Relaxed crystal structures

KAs4O6F (P6mm), relaxed in r2SCAN+rVV10:
{"group": "P6mm", "cell": {"a": 5.224, "c": 8.896}, "sites": [["K", "1a", 0, 0, 0.005], ["As", "2b", "1/3", "2/3", 0.239], ["As", "2b", "1/3", "2/3", 0.6636], ["O", "3c", 0.5, 0, 0.1287], ["O", "3c", 0.5, 0, 0.7712], ["F", "1a", 0, 0, 0.3141]]}

B2As4O9 (R3), relaxed in r2SCAN+rVV10:
{"group": "R3", "cell": {"a": 7.865, "c": 12.726}, "sites": [["B", "3a", 0, 0, 0], ["B", "3a", 0, 0, 0.2671], ["As", "3a", 0, 0, 0.6797], ["As", "9b", 0.2888, 0.3689, 0.0592], ["O", "9b", 0.5221, 0.4048, 0.09], ["O", "9b", 0.3608, 0.5068, -0.0638], ["O", "9b", 0.1986, 0.1288, 0.0034]]}

CsAs4O6F (C2/m), relaxed in r2SCAN+rVV10:
{"group": "C2/m", "cell": {"a": 5.29, "b": 9.128, "c": 8.893, "beta": 102.52}, "sites": [["Cs", "2a", 0, 0, 0], ["As", "8j", 0.1271, 0.3349, 0.3329], ["O", "4i", 0.5707, 0, 0.2198], ["O", "8j", 0.3353, 0.2539, 0.2221], ["F", "2c", 0, 0, 0.5]]}

KAs4O6F (C2/m), relaxed in r2SCAN+rVV10:
{"group": "C2/m", "cell": {"a": 5.25, "b": 9.084, "c": 8.281, "beta": 103.41}, "sites": [["K", "2a", 0, 0, 0], ["As", "8j", 0.1209, 0.3345, 0.3189], ["O", "4i", 0.5448, 0, 0.1982], ["O", "8j", 0.3346, 0.2627, 0.1985], ["F", "2c", 0, 0, 0.5]]}

CsAs4O6F (C2/m), relaxed in r2SCAN+rVV10:
{"group": "C2/m", "cell": {"a": 9.189, "b": 5.235, "c": 8.976, "beta": 101.69}, "sites": [["Cs", "2a", 0, 0, 0], ["As", "4i", 0.4004, 0, 0.327], ["As", "4i", 0.7358, 0, 0.3317], ["O", "4i", 0.5441, 0, 0.2196], ["O", "8j", 0.2923, 0.2507, 0.2187], ["F", "2c", 0, 0, 0.5]]}

NaAs4O6Br (C2/m), relaxed in r2SCAN+rVV10:
{"group": "C2/m", "cell": {"a": 9.143, "b": 5.232, "c": 8.615, "beta": 99.71}, "sites": [["Br", "2a", 0, 0, 0], ["As", "4i", 0.3677, 0, 0.2177], ["As", "4i", 0.6986, 0, 0.217], ["O", "4i", 0.5518, 0, 0.3322], ["O", "8j", 0.3054, 0.2542, 0.3321], ["Na", "2c", 0, 0, 0.5]]}
